Relaxed structures: P21/c Pd7Se2(001) on Fm-3m Pd(100)

1 cell of Pd7Se2(001) on 4 of Pd(100), with [100] along [011]; the film is strained by +2.8% and −1.0% in the plane and −1.1% along its normal. The learned potential PET-MAD placed the film on the substrate, for up to three pairs of terminations. DFT then relaxed up to 6 Å on each side of the interface, with the rest of the substrate held and the rest of the film rigid, and the same atoms of each slab alone.

The interface (45 Pd and 6 Se atoms), relaxed in r2SCAN+rVV10:
51
Lattice="5.5115 0 0 0 5.5115 0 0 0 38.4" pbc="T T F"
Pd 1.38 1.379 6.901
Pd 4.136 1.379 6.901
Pd 1.38 4.134 6.901
Pd 4.136 4.134 6.901
Pd 0.001 0 8.821
Pd 2.757 0 8.821
Pd 0.001 2.756 8.821
Pd 2.757 2.756 8.821
Pd 1.379 1.379 10.753
Pd 4.135 1.379 10.753
Pd 1.379 4.135 10.753
Pd 4.135 4.135 10.753
Pd 2.762 0.004 12.7
Pd 0.001 2.761 12.669
Pd 2.763 2.766 12.674
Pd 0.002 5.51 12.684
Pd 1.374 1.414 14.604
Pd 4.149 1.412 14.627
Pd 1.377 4.103 14.625
Pd 4.146 4.111 14.646
Pd 2.74 0.092 16.431
Pd 0.047 5.444 16.558
Pd 0.004 2.695 16.655
Pd 2.758 2.836 16.787
Pd 4.183 1.066 18.497
Se 2.56 4.677 18.589
Pd 1.367 1.385 18.877
Pd 0.279 4.068 18.998
Pd 3.484 3.067 20.09
Pd 4.478 0.047 20.98
Se 0.162 2.169 20.991
Pd 1.478 4.237 21.537
Pd 2.326 1.389 22.001
Pd 4.212 3.469 22.704
Pd 0.154 0.362 23.419
Se 2.507 4.997 23.795
Pd 1.089 2.944 24.037
Pd 3.574 1.605 24.59
Pd 4.324 4.377 25.401
Pd 1.286 0.23 25.96
Se 5.369 2.267 26.194
Pd 2.228 3.22 26.694
Pd 3.544 0.868 27.456
Pd 5.437 4.175 27.871
Pd 0.701 1.396 28.31
Se 3.088 4.354 28.778
Pd 4.146 2.476 29.942
Pd 1.382 3.321 30.195
Pd 2.163 0.545 30.338
Pd 4.897 5.297 30.302
Se 0.314 1.624 31.565

The strained slab of P21/c Pd7Se2(001) alone (21 Pd and 6 Se atoms), relaxed in r2SCAN+rVV10:
27
Lattice="5.5115 0 0 0 5.5115 0 0 0 26.88" pbc="T T F"
Se 2.693 4.699 6.724
Pd 4.42 0.818 7.049
Pd 0.529 3.808 7.676
Pd 1.573 0.911 8.012
Pd 3.366 3.092 8.401
Pd 4.402 0.056 9.532
Se 0.048 2.224 9.532
Pd 1.591 4.321 10.141
Pd 2.337 1.525 10.617
Pd 4.21 3.516 11.225
Pd 0.115 0.43 11.949
Se 2.478 5.067 12.359
Pd 1.06 3.013 12.601
Pd 3.545 1.675 13.154
Pd 4.295 4.447 13.965
Pd 1.257 0.3 14.524
Se 5.34 2.337 14.758
Pd 2.199 3.29 15.258
Pd 3.514 0.938 16.02
Pd 5.408 4.245 16.435
Pd 0.672 1.465 16.874
Se 3.058 4.424 17.342
Pd 4.117 2.546 18.506
Pd 1.352 3.391 18.759
Pd 2.133 0.615 18.902
Pd 4.868 5.367 18.866
Se 0.284 1.693 20.129

The interface (45 Pd and 6 Se atoms), relaxed in r2SCAN+rVV10:
51
Lattice="5.5115 0 0 0 5.5115 0 0 0 38.4" pbc="T T F"
Pd 1.38 1.379 7.072
Pd 4.136 1.379 7.072
Pd 1.38 4.134 7.072
Pd 4.136 4.134 7.072
Pd 0.001 0 8.991
Pd 2.757 0 8.991
Pd 0.001 2.756 8.991
Pd 2.757 2.756 8.991
Pd 1.379 1.379 10.923
Pd 4.135 1.379 10.923
Pd 1.379 4.135 10.923
Pd 4.135 4.135 10.923
Pd 2.756 2.757 12.842
Pd 2.753 0 12.851
Pd 0.004 2.757 12.853
Pd 0.001 5.51 12.867
Pd 1.391 1.386 14.801
Pd 4.11 1.382 14.793
Pd 1.405 4.131 14.809
Pd 4.119 4.128 14.791
Pd 5.439 0.007 16.654
Pd 0.071 2.759 16.75
Pd 2.806 2.728 16.782
Pd 2.712 0.039 16.908
Pd 4.143 4.088 18.739
Se 1.025 5.191 18.75
Pd 4.703 1.386 18.912
Pd 1.613 2.902 19.22
Pd 2.547 0.533 20.398
Se 3.735 2.718 20.839
Pd 5.298 4.819 21.086
Pd 0.498 2.012 21.587
Pd 2.284 4.091 22.235
Pd 3.716 1.001 22.882
Se 0.582 0.123 23.363
Pd 4.679 3.587 23.602
Pd 1.652 2.249 24.155
Pd 2.402 5.021 24.966
Pd 4.875 0.874 25.525
Se 3.447 2.911 25.76
Pd 0.297 3.724 26.197
Pd 1.725 1.339 26.896
Pd 3.572 4.86 27.49
Pd 4.303 2.138 27.987
Se 0.37 5.483 28.487
Pd 1.547 3.37 28.631
Pd 2.531 0.814 29.721
Pd 4.418 4.205 30.084
Pd 5.466 1.559 30.384
Pd 1.575 3.964 31.134
Se 3.369 2.392 31.38

The strained slab of P21/c Pd7Se2(001) alone (21 Pd and 6 Se atoms), relaxed in r2SCAN+rVV10:
27
Lattice="5.5115 0 0 0 5.5115 0 0 0 26.88" pbc="T T F"
Se 0.131 4.992 6.743
Pd 1.022 3.136 8.007
Pd 3.784 3.952 7.982
Pd 4.575 1.175 8.128
Pd 1.77 0.306 8.413
Se 2.855 2.218 9.472
Pd 5.263 4.75 10.023
Pd 0.505 2.033 10.443
Pd 2.413 4.204 10.88
Pd 3.706 1.09 11.539
Se 0.589 0.112 12.136
Pd 4.676 3.586 12.357
Pd 1.65 2.247 12.909
Pd 2.4 5.019 13.721
Pd 4.873 0.873 14.28
Se 3.445 2.909 14.514
Pd 0.295 3.722 14.951
Pd 1.723 1.337 15.65
Pd 3.57 4.859 16.244
Pd 4.301 2.136 16.741
Se 0.368 5.482 17.241
Pd 1.545 3.369 17.386
Pd 2.529 0.812 18.476
Pd 4.416 4.204 18.838
Pd 5.464 1.558 19.139
Pd 1.573 3.962 19.888
Se 3.367 2.39 20.134
